Relaxed structures from a DFT study of an O vacancy near the interface of amorphous HfO2 on amorphous In3GaZn2O8

They can include metastable forms and reference structures, such as a clean host or a free molecule. Learned potentials proposed many of the starting structures, and made any amorphous part.

A reaction's end (Ga10HHf40In30O159Zn20, charge +1), relaxed in r2SCAN:
260
Lattice="11 0 0 0 11 0 0 0 26.6804" pbc="T T T"
O 4.291 5.724 0.294
In 1.707 9.285 0.307
O 5.058 10.971 0.465
Ga 0.802 4.096 0.734
O 3.468 8.261 0.687
O 10.438 5.372 0.828
In 9.589 1.834 0.969
Zn 5.037 1.853 1.064
O 0.394 7.765 1.101
O 6.948 5.287 1.402
Zn 6.876 7.396 1.412
O 8.827 7.34 1.526
O 7.379 9.66 1.456
In 9.601 9.373 1.816
O 0.505 2.633 1.872
O 0.684 10.206 1.916
O 1.898 5.044 1.99
In 4.819 9.515 1.989
In 3.649 6.475 2.107
In 1.772 0.985 2.198
In 8.84 5.268 2.303
Zn 7.221 0.361 2.404
O 3.517 2.175 2.368
Ga 0.728 6.476 2.416
O 9.217 0.386 2.476
O 6.341 2.213 2.539
Zn 5.924 4.088 2.491
O 9.066 3.196 2.725
O 5.367 7.598 2.724
O 3.112 10.42 2.96
Zn 2.998 3.782 3.343
O 2.124 7.342 3.284
O 4.566 5.003 3.463
O 10.495 5.864 3.635
O 5.772 10.655 3.575
Zn 4.318 0.927 3.758
In 1.551 9.236 3.789
O 10.268 9.053 3.894
Zn 7.729 2.422 3.969
In 10.917 3.47 3.958
O 0.674 1.316 4.192
O 7.858 5.608 4.206
In 9.958 0.11 4.535
In 5.754 6.567 4.651
In 9.23 7.356 4.701
O 8.002 0.668 4.942
O 1.82 3.821 4.876
O 7.261 8.066 4.896
O 3.523 1.431 5.39
In 6.646 9.915 5.378
O 9.74 3.666 5.65
O 7.016 3.08 5.664
O 3.857 6.875 5.729
Ga 8.04 4.652 5.84
O 1.875 9.166 5.846
In 1.549 1.496 6.154
In 2.594 5.244 6.229
O 6.278 5.472 6.352
O 4.735 9.726 6.384
O 10.756 0.139 6.509
O 9.863 8.01 6.573
Ga 3.408 8.425 6.584
Ga 4.235 0.469 6.783
Zn 5.456 3.575 6.829
In 7.621 1.436 6.95
Zn 0.297 9.239 6.953
O 7.483 10.362 7.253
O 5.553 1.562 7.418
O 8.768 5.374 7.433
O 0.956 5.58 7.422
O 3.77 4.152 7.508
In 10.504 4.032 7.668
O 2.72 0.5 7.813
Ga 9.101 7.115 7.939
O 0.829 2.372 7.954
O 9.042 2.338 8.122
Zn 6.43 6.047 8.147
O 2.965 8.119 8.414
In 10.344 0.628 8.541
O 6.348 4.078 8.792
O 7.507 7.584 8.784
O 0.521 9.774 8.873
Zn 1.319 6.637 8.979
In 7.036 9.704 9.143
O 10.345 7.045 9.31
In 2.622 10.042 9.328
Zn 5.372 1.261 9.385
Zn 2.137 2.093 9.362
In 4.357 4.447 9.526
O 7.231 1.139 9.743
O 4.849 10.342 9.688
In 7.996 3.345 9.781
O 10.024 4.271 9.819
O 5.295 6.416 9.791
O 9.083 10.02 9.776
O 4.014 2.448 9.934
O 2.67 5.61 10.157
Ga 10.526 8.793 10.261
In 3.634 7.468 10.439
O 10.451 1.215 10.521
O 1.317 7.87 10.712
O 2.331 0.484 10.765
Ga 9.774 5.916 10.822
In 6.96 7.053 11.028
In 8.542 0.567 11.24
O 1.676 2.981 11.195
O 7.985 5.248 11.22
O 6.603 9.097 11.196
O 9.127 7.647 11.396
In 10.629 3.053 11.585
Ga 5.075 10.071 11.629
Zn 0.753 0.364 11.814
O 8.516 2.678 11.789
O 3.503 9.018 11.816
In 3.571 1.916 11.951
In 2.106 4.834 12.041
O 10.879 9.649 12.077
O 4.078 4.039 12.19
O 10.928 5.247 12.173
O 5.421 0.86 12.325
O 5.495 6.692 12.642
In 1.438 8.29 12.767
Zn 8.109 4.212 12.922
In 9.189 8.83 13.108
O 8.087 10.744 13.062
O 10.868 1.501 13.171
Ga 5.046 5.064 13.31
O 2.283 6.412 13.496
O 2.689 0.945 13.625
O 5.239 9.806 13.726
O 1.313 3.859 13.93
O 6.47 4.025 13.883
O 10.724 7.512 13.931
Zn 5.891 7.985 13.996
Hf 6.399 0.38 14.173
Hf 0.152 5.593 14.338
O 7.766 8.052 14.326
Zn 3.374 10.239 14.274
O 9.368 4.56 14.358
Hf 1.258 2.017 14.647
Zn 9.795 0.749 14.671
O 2.22 8.693 14.765
O 4.399 5.215 15.12
O 5.253 1.956 15.325
O 8.097 0.463 15.415
Hf 3.1 6.87 15.392
O 0.46 10.907 15.388
Zn 8.53 6.837 15.486
O 10.55 2.422 15.732
O 4.878 7.869 15.711
Hf 5.953 3.903 15.805
O 1.57 5.695 16.003
O 2.616 2.411 16.219
O 7.279 5.42 16.161
O 5.867 10.656 16.157
Hf 9.322 3.885 16.35
O 10.091 5.961 16.252
O 3.102 10.604 16.264
O 7.589 2.794 16.378
Hf 1.294 9.669 16.622
Hf 4.265 1.038 16.829
O 7.565 7.791 17.139
Hf 5.793 8.912 17.127
Hf 7.805 0.914 17.318
O 2.472 7.748 17.366
O 10.755 8.271 17.395
O 0.035 4.11 17.666
Hf 0.623 6.409 17.698
O 9.442 10.623 17.68
Hf 1.872 3.329 17.84
O 5.632 4.363 18.023
Hf 7.168 5.896 18.127
O 8.593 4.575 18.205
H 4.683 6.337 18.157
O 5.919 1.282 18.254
O 9.247 2.009 18.299
O 5.196 7.118 18.428
Hf 8.99 8.76 18.383
O 1.303 10.652 18.435
O 4.49 9.787 18.456
O 7.181 9.955 18.52
O 3.457 2.062 18.563
O 2.179 5.107 18.744
O 0.934 2.077 19.091
Hf 10.475 0.516 19.225
Hf 3.422 8.197 19.421
Hf 5.258 2.927 19.491
Hf 9.993 3.631 19.483
O 10.654 5.881 19.512
O 8.259 7.086 19.465
O 1.424 7.735 19.78
Hf 2.485 0.744 20.027
O 9.961 9.459 20.023
Hf 5.871 10.602 20.021
O 6.902 2.716 20.438
O 4.553 1.078 20.621
O 3.579 6.579 20.616
O 9.846 1.901 20.715
O 8.684 4.529 20.706
Hf 1.481 5.746 20.665
O 2.709 9.761 20.688
O 5.046 8.996 20.881
O 0.66 0.183 20.98
O 0.458 3.967 21.019
O 4.355 3.793 21.061
Hf 9.262 6.366 21.154
Hf 0.671 9.099 21.239
O 7.3 10.698 21.337
O 2.315 1.962 21.649
O 0.074 6.977 21.897
Hf 0.311 2.122 22.124
Hf 7.509 3.61 22.102
O 8.041 7.662 22.077
O 6.371 5.304 22.299
Hf 4.349 5.567 22.265
O 2.22 5.646 22.527
Hf 4.152 2.181 22.65
Hf 3.9 9.161 22.621
Hf 8.212 9.583 22.643
O 1.971 8.577 22.791
O 10.231 9.417 22.787
O 4.185 0.078 23.055
O 8.771 5.333 23.052
O 6.191 2.387 23.176
O 4.814 7.4 23.238
O 8.94 2.626 23.257
O 4.02 4.061 23.578
O 0.607 0.68 23.718
O 0.465 3.265 23.797
Hf 7.21 6.661 23.807
Hf 1.313 6.894 23.844
O 7.247 8.722 24.204
O 8.635 10.965 24.191
O 3.23 1.877 24.524
Hf 9.746 4.194 24.546
Hf 7.526 1.704 24.667
Hf 10.493 10.252 24.722
O 3.78 9.212 24.799
O 6.126 0.22 24.875
O 10.893 5.918 24.864
O 5.714 5.782 24.952
O 2.798 6.307 24.986
Hf 4.112 0.138 25.249
O 0.58 8.505 25.224
Hf 1.175 1.871 25.304
O 7.994 3.556 25.403
O 8.366 6.34 25.438
Hf 3.84 4.291 25.576
Hf 4.458 7.386 25.619
O 10.562 3.09 26.149
Hf 7.245 9.92 26.086
O 10.826 0.552 26.204
O 9.254 9.169 26.182
O 5.269 3.114 26.303
O 2.13 3.532 26.254
Zn 6.716 4.68 26.289
Hf 9.995 7.126 26.346
O 2.362 0.297 26.403
O 6.072 8.248 26.477
O 7.93 0.984 26.579

A reaction's end (Ga10HHf40In30O159Zn20, charge +1), relaxed in r2SCAN:
260
Lattice="11 0 0 0 11 0 0 0 26.6804" pbc="T T T"
O 4.338 5.736 0.321
In 1.717 9.263 0.28
O 5.074 10.993 0.506
Ga 0.834 4.083 0.74
O 3.471 8.263 0.721
O 10.501 5.393 0.897
In 9.624 1.829 0.957
Zn 5.072 1.866 1.073
O 0.392 7.791 1.127
O 6.993 5.295 1.426
Zn 6.901 7.393 1.421
O 7.411 9.653 1.478
O 8.848 7.341 1.585
In 9.621 9.383 1.804
O 0.573 2.616 1.909
O 0.71 10.207 1.93
In 1.867 0.956 2.029
O 1.934 5.045 1.988
In 4.856 9.506 1.972
In 3.659 6.496 2.107
Zn 7.224 0.398 2.312
In 8.877 5.261 2.33
O 3.568 2.16 2.407
Ga 0.731 6.46 2.403
O 9.237 0.397 2.483
O 6.413 2.255 2.516
Zn 5.929 4.106 2.468
O 9.132 3.195 2.757
O 5.381 7.604 2.758
O 3.132 10.408 2.96
Zn 3.022 3.792 3.303
O 2.121 7.332 3.292
O 4.594 5.014 3.469
O 5.79 10.694 3.559
O 10.512 5.902 3.661
Zn 4.271 0.875 3.815
In 1.561 9.235 3.755
O 10.28 9.079 3.903
Zn 7.754 2.419 3.967
In 10.981 3.41 3.974
O 0.695 1.288 4.247
O 7.891 5.619 4.228
In 9.963 0.121 4.525
In 5.767 6.574 4.662
In 9.242 7.366 4.678
O 1.856 3.898 4.817
O 8.02 0.675 4.948
O 7.281 8.085 4.885
In 6.645 9.933 5.345
O 3.51 1.366 5.462
O 9.789 3.658 5.645
O 7.054 3.079 5.669
O 3.856 6.89 5.732
Ga 8.08 4.643 5.843
O 1.871 9.192 5.819
In 1.547 1.291 6.215
In 2.613 5.243 6.228
O 6.307 5.476 6.345
O 4.747 9.704 6.361
O 10.708 0.073 6.524
O 9.89 7.966 6.552
Ga 3.393 8.434 6.606
Ga 4.25 0.423 6.873
Zn 5.489 3.571 6.853
In 7.635 1.429 6.963
Zn 0.313 9.195 6.979
O 7.479 10.355 7.218
O 5.569 1.56 7.409
O 8.802 5.344 7.431
O 3.809 4.186 7.504
O 1 5.56 7.451
In 10.552 4.007 7.675
O 2.715 0.355 7.857
O 0.852 2.314 7.932
Ga 9.132 7.086 7.935
O 9.08 2.323 8.095
Zn 6.435 6.031 8.146
O 2.959 8.087 8.412
In 10.333 0.587 8.571
O 7.533 7.575 8.749
O 6.354 4.046 8.785
O 0.524 9.75 8.877
Zn 1.406 6.698 8.981
In 7.037 9.695 9.11
O 10.393 7.029 9.283
Zn 5.416 1.311 9.416
Zn 2.106 2.035 9.386
In 4.344 4.438 9.549
In 2.641 9.928 9.473
O 4.935 10.387 9.601
O 7.282 1.168 9.717
O 9.077 10.03 9.74
In 8.022 3.342 9.77
O 10.036 4.253 9.804
O 5.321 6.391 9.754
O 3.991 2.438 9.9
O 2.671 5.636 10.191
Ga 10.52 8.788 10.275
O 10.444 1.22 10.527
In 3.743 7.35 10.691
O 1.307 7.917 10.746
O 2.296 0.509 10.75
Ga 9.789 5.915 10.79
In 6.986 7.061 11.024
O 1.651 3.004 11.185
O 7.991 5.263 11.171
O 6.601 9.085 11.15
In 8.55 0.565 11.261
O 9.151 7.665 11.339
In 10.615 3.05 11.624
O 3.496 9.158 11.592
Ga 5.116 10.131 11.575
O 8.502 2.692 11.784
Zn 0.755 0.38 11.864
In 3.559 1.94 11.95
O 4.044 4.077 12.094
In 2.043 4.843 12.08
O 10.822 9.679 12.081
O 5.424 0.89 12.244
O 10.867 5.252 12.183
O 5.25 6.805 12.463
In 1.355 8.327 12.807
Zn 8.095 4.237 12.912
O 8.046 10.678 13.031
In 9.121 8.791 13.111
O 10.817 1.501 13.176
Ga 4.982 5.142 13.22
O 2.268 6.478 13.443
O 2.618 0.993 13.586
O 5.187 9.847 13.672
O 6.415 4.155 13.761
O 1.223 3.896 13.94
O 10.671 7.544 13.939
Zn 5.803 8.016 13.942
O 7.667 7.679 14.027
Hf 6.362 0.4 14.203
O 9.255 4.624 14.413
Hf 0.068 5.626 14.389
Zn 3.373 10.356 14.351
Zn 9.788 0.731 14.71
Hf 1.202 2.04 14.694
O 2.243 8.766 14.721
O 4.331 5.294 14.984
O 5.216 1.942 15.087
O 8.082 0.406 15.396
Hf 3.105 6.937 15.384
O 0.484 10.949 15.404
Zn 8.332 6.702 15.489
O 10.45 2.432 15.7
Hf 5.842 3.902 15.723
O 4.875 7.955 15.664
O 1.51 5.813 15.96
O 2.51 2.446 16.226
O 5.845 10.751 16.176
O 7.511 2.794 16.335
O 6.992 5.449 16.343
O 10.014 5.967 16.284
O 3.113 10.751 16.309
Hf 9.262 3.881 16.415
Hf 1.363 9.734 16.664
Hf 4.341 1.228 16.825
O 7.629 7.882 17.052
Hf 5.792 8.906 17.178
Hf 7.782 0.914 17.311
O 2.506 7.814 17.329
O 4.815 3.469 17.411
O 10.802 8.305 17.378
O 0.067 4.105 17.651
Hf 0.624 6.433 17.706
O 9.466 10.679 17.662
Hf 1.944 3.325 17.916
O 8.527 4.615 18.237
O 5.934 1.242 18.326
O 9.212 2.058 18.281
Hf 7.093 6.053 18.279
Hf 9.034 8.808 18.325
O 5.311 7.307 18.421
O 4.489 9.831 18.515
O 7.211 9.989 18.504
O 1.283 10.663 18.479
O 3.358 1.912 18.65
O 2.165 5.154 18.754
O 0.882 2.108 19.129
Hf 10.466 0.552 19.242
H 5.952 4.85 19.315
Hf 3.567 8.109 19.346
Hf 5.217 2.949 19.436
Hf 9.989 3.662 19.463
O 10.646 5.878 19.522
O 8.31 7.173 19.467
O 1.465 7.701 19.748
O 9.994 9.465 19.998
Hf 5.891 10.64 20.018
Hf 2.491 0.669 20.058
O 6.864 2.642 20.436
O 4.561 1.077 20.679
O 9.819 1.927 20.728
O 8.699 4.542 20.747
Hf 1.5 5.759 20.665
O 3.611 6.561 20.655
O 2.726 9.702 20.71
O 5.093 9.017 20.925
O 0.642 0.175 21.006
O 0.463 3.979 21.038
O 4.318 3.744 21.092
Hf 9.279 6.378 21.151
Hf 0.7 9.073 21.196
O 7.341 10.701 21.346
O 2.312 1.932 21.679
O 0.087 6.983 21.9
Hf 7.483 3.55 22.043
Hf 0.323 2.132 22.088
O 8.022 7.648 22.088
Hf 4.368 5.524 22.249
O 6.389 5.261 22.349
Hf 4.15 2.156 22.636
O 2.236 5.636 22.551
Hf 3.9 9.145 22.589
Hf 8.202 9.568 22.651
O 1.957 8.569 22.814
O 10.216 9.414 22.792
O 4.197 0.048 23.088
O 8.813 5.368 23.094
O 6.19 2.371 23.222
O 8.902 2.626 23.282
O 4.792 7.382 23.28
O 4.025 4.043 23.608
O 0.61 0.671 23.728
O 0.446 3.247 23.811
Hf 7.237 6.631 23.809
Hf 1.334 6.882 23.841
O 7.257 8.691 24.247
O 8.617 10.946 24.24
O 3.212 1.837 24.541
Hf 9.735 4.195 24.539
Hf 7.521 1.717 24.683
Hf 10.5 10.252 24.696
O 3.743 9.21 24.847
O 6.127 0.21 24.915
O 10.907 5.916 24.896
O 5.737 5.786 24.98
O 2.796 6.305 25.046
O 0.581 8.507 25.243
Hf 4.123 0.127 25.258
Hf 1.18 1.887 25.279
O 8.041 3.53 25.483
O 8.37 6.321 25.498
Hf 3.865 4.307 25.59
Hf 4.472 7.388 25.599
Hf 7.27 9.906 26.084
O 10.848 0.559 26.209
O 10.597 3.117 26.192
O 9.278 9.162 26.216
O 5.297 3.131 26.332
O 2.17 3.513 26.277
Zn 6.755 4.702 26.299
Hf 10.014 7.121 26.355
O 2.39 0.32 26.513
O 6.048 8.279 26.542
O 7.932 0.972 26.632

A reaction's end (Ga10HHf40In30O159Zn20, charge +1), relaxed in r2SCAN:
260
Lattice="11 0 0 0 11 0 0 0 26.6804" pbc="T T T"
O 4.292 5.738 0.306
In 1.704 9.284 0.312
O 5.053 10.975 0.479
Ga 0.801 4.095 0.739
O 3.469 8.268 0.697
O 10.436 5.368 0.828
In 9.593 1.832 0.972
Zn 5.036 1.856 1.075
O 0.402 7.758 1.103
O 6.949 5.295 1.406
Zn 6.88 7.404 1.414
O 8.833 7.344 1.533
O 7.382 9.659 1.458
In 9.604 9.375 1.819
O 0.507 2.628 1.873
O 0.684 10.203 1.922
O 1.9 5.046 1.991
In 4.817 9.519 2
In 3.649 6.482 2.12
In 1.776 0.981 2.198
In 8.841 5.269 2.305
Zn 7.221 0.362 2.405
O 3.518 2.174 2.379
Ga 0.731 6.475 2.423
O 9.218 0.386 2.479
O 6.348 2.218 2.537
Zn 5.926 4.092 2.494
O 9.071 3.199 2.726
O 5.37 7.604 2.73
O 3.11 10.419 2.974
Zn 2.999 3.785 3.345
O 2.123 7.341 3.296
O 4.567 5.006 3.468
O 10.496 5.863 3.638
O 5.771 10.662 3.58
Zn 4.313 0.926 3.772
In 1.55 9.236 3.802
O 10.269 9.054 3.898
Zn 7.732 2.423 3.966
In 10.918 3.467 3.963
O 0.675 1.316 4.198
O 7.859 5.613 4.207
In 9.959 0.109 4.54
In 5.754 6.573 4.657
In 9.229 7.358 4.702
O 8.003 0.671 4.94
O 1.819 3.829 4.872
O 7.261 8.07 4.904
O 3.519 1.428 5.404
In 6.645 9.92 5.383
O 7.015 3.083 5.658
O 9.739 3.667 5.653
O 3.858 6.882 5.739
Ga 8.039 4.654 5.839
O 1.877 9.166 5.859
In 1.545 1.484 6.164
In 2.59 5.251 6.225
O 6.277 5.471 6.351
O 4.738 9.727 6.397
O 10.752 0.137 6.517
O 9.865 8.014 6.572
Ga 3.409 8.428 6.603
Ga 4.233 0.468 6.8
Zn 5.452 3.576 6.824
In 7.625 1.445 6.944
Zn 0.299 9.239 6.967
O 7.49 10.371 7.251
O 5.556 1.566 7.417
O 8.765 5.377 7.432
O 0.957 5.584 7.425
O 3.766 4.154 7.5
In 10.504 4.037 7.671
O 2.715 0.493 7.826
Ga 9.099 7.119 7.936
O 0.822 2.372 7.956
O 9.041 2.34 8.125
Zn 6.434 6.046 8.143
O 2.964 8.12 8.434
In 10.336 0.625 8.551
O 6.344 4.074 8.79
O 7.505 7.592 8.779
O 0.522 9.774 8.886
Zn 1.329 6.656 8.974
In 7.032 9.717 9.137
O 10.347 7.044 9.3
Zn 5.376 1.285 9.386
Zn 2.13 2.093 9.361
In 2.625 10.041 9.355
In 4.348 4.454 9.516
O 4.853 10.367 9.678
O 7.232 1.147 9.754
In 7.99 3.343 9.781
O 10.018 4.273 9.821
O 5.297 6.417 9.775
O 9.079 10.026 9.778
O 4.006 2.458 9.93
O 2.667 5.622 10.159
Ga 10.521 8.792 10.268
O 10.44 1.213 10.533
In 3.65 7.461 10.469
O 1.293 7.859 10.73
O 2.316 0.504 10.767
Ga 9.774 5.924 10.813
In 6.962 7.07 11.014
O 1.662 2.997 11.19
O 7.979 5.265 11.21
O 6.591 9.107 11.183
In 8.535 0.565 11.254
O 9.135 7.66 11.382
In 10.62 3.053 11.58
Ga 5.071 10.095 11.616
Zn 0.748 0.372 11.831
O 8.507 2.686 11.799
O 3.48 9.062 11.774
In 3.557 1.931 11.946
In 2.072 4.853 12.037
O 10.871 9.66 12.095
O 4.046 4.051 12.178
O 10.892 5.244 12.193
O 5.413 0.881 12.322
O 5.412 6.74 12.58
In 1.421 8.293 12.775
Zn 8.139 4.244 12.906
In 9.18 8.823 13.111
O 8.061 10.717 13.063
O 10.859 1.519 13.185
Ga 4.992 5.118 13.264
O 2.275 6.425 13.499
O 2.673 0.966 13.62
O 5.221 9.822 13.712
O 6.45 4.075 13.805
O 1.3 3.88 13.933
O 10.713 7.512 13.949
Zn 5.863 8.002 13.966
Hf 6.386 0.388 14.171
O 7.741 7.933 14.225
Zn 3.364 10.261 14.265
O 9.303 4.616 14.408
Hf 0.134 5.596 14.366
Zn 9.808 0.787 14.696
Hf 1.257 2.04 14.657
O 2.212 8.711 14.76
O 4.379 5.227 15.092
O 5.232 1.973 15.287
O 8.098 0.526 15.394
Zn 8.497 6.766 15.439
Hf 3.099 6.897 15.404
O 0.471 10.951 15.412
Hf 5.947 3.917 15.677
O 4.875 7.899 15.677
O 10.553 2.487 15.751
O 1.554 5.712 16.008
O 2.618 2.421 16.224
O 7.171 5.454 16.202
O 5.882 10.694 16.161
O 10.071 5.967 16.291
O 3.114 10.617 16.255
O 7.531 2.835 16.398
Hf 9.285 3.917 16.416
Hf 1.312 9.685 16.622
Hf 4.286 1.038 16.828
O 7.621 7.836 17.082
Hf 5.787 8.886 17.148
Hf 7.79 0.924 17.306
O 2.497 7.753 17.343
O 10.789 8.287 17.381
O 0.006 4.129 17.714
Hf 0.64 6.425 17.716
O 9.453 10.657 17.661
Hf 1.833 3.295 17.845
O 5.415 4.443 18.115
Hf 7.106 6.075 18.144
O 5.932 1.318 18.25
O 8.488 4.615 18.247
H 4.641 5.03 18.215
O 9.226 2.039 18.292
Hf 9.027 8.792 18.348
O 5.314 7.265 18.419
O 1.308 10.645 18.438
O 4.481 9.848 18.462
O 7.197 9.975 18.502
O 3.446 2.036 18.572
O 2.217 5.065 18.732
O 0.926 2.046 19.095
Hf 10.472 0.529 19.233
Hf 3.556 8.105 19.366
Hf 9.938 3.651 19.496
O 10.658 5.89 19.522
O 8.288 7.146 19.454
Hf 5.235 2.816 19.604
O 1.492 7.68 19.75
Hf 2.493 0.682 20.007
O 9.999 9.457 19.995
Hf 5.895 10.559 20.019
O 6.933 2.727 20.452
O 4.589 1.055 20.634
O 3.635 6.513 20.617
O 9.851 1.898 20.721
O 8.682 4.558 20.747
Hf 1.506 5.724 20.658
O 2.741 9.717 20.675
O 5.081 8.972 20.892
O 0.679 0.163 20.974
O 0.464 3.956 21.001
O 4.361 3.765 21.115
Hf 9.275 6.392 21.154
Hf 0.713 9.068 21.201
O 7.336 10.698 21.321
O 2.339 1.934 21.632
O 0.093 6.981 21.886
Hf 0.344 2.116 22.105
Hf 7.507 3.626 22.133
O 8.038 7.665 22.078
O 6.369 5.312 22.323
Hf 4.351 5.57 22.313
O 2.22 5.644 22.529
Hf 3.9 9.162 22.611
Hf 8.23 9.586 22.641
Hf 4.141 2.171 22.691
O 1.974 8.575 22.79
O 10.244 9.415 22.767
O 4.194 0.069 23.064
O 8.777 5.348 23.073
O 6.188 2.386 23.187
O 8.93 2.631 23.268
O 4.809 7.409 23.252
O 4.008 4.051 23.612
O 0.621 0.675 23.715
O 0.467 3.253 23.787
Hf 7.217 6.67 23.822
Hf 1.314 6.897 23.846
O 7.264 8.726 24.207
O 8.643 10.966 24.191
O 3.224 1.856 24.543
Hf 9.753 4.187 24.547
Hf 7.528 1.702 24.675
Hf 10.505 10.247 24.707
O 3.763 9.209 24.805
O 6.127 0.216 24.886
O 10.893 5.918 24.864
O 5.711 5.788 24.956
O 2.801 6.306 24.987
O 0.586 8.502 25.224
Hf 4.112 0.123 25.268
Hf 1.173 1.864 25.307
O 7.996 3.557 25.408
O 8.36 6.347 25.459
Hf 3.838 4.301 25.605
Hf 4.456 7.394 25.627
O 10.565 3.085 26.148
Hf 7.26 9.917 26.087
O 10.827 0.545 26.197
O 9.265 9.169 26.183
O 5.269 3.123 26.321
O 2.128 3.528 26.26
Zn 6.723 4.687 26.292
O 2.362 0.297 26.424
Hf 9.999 7.125 26.35
O 6.075 8.253 26.474
O 7.936 0.982 26.583
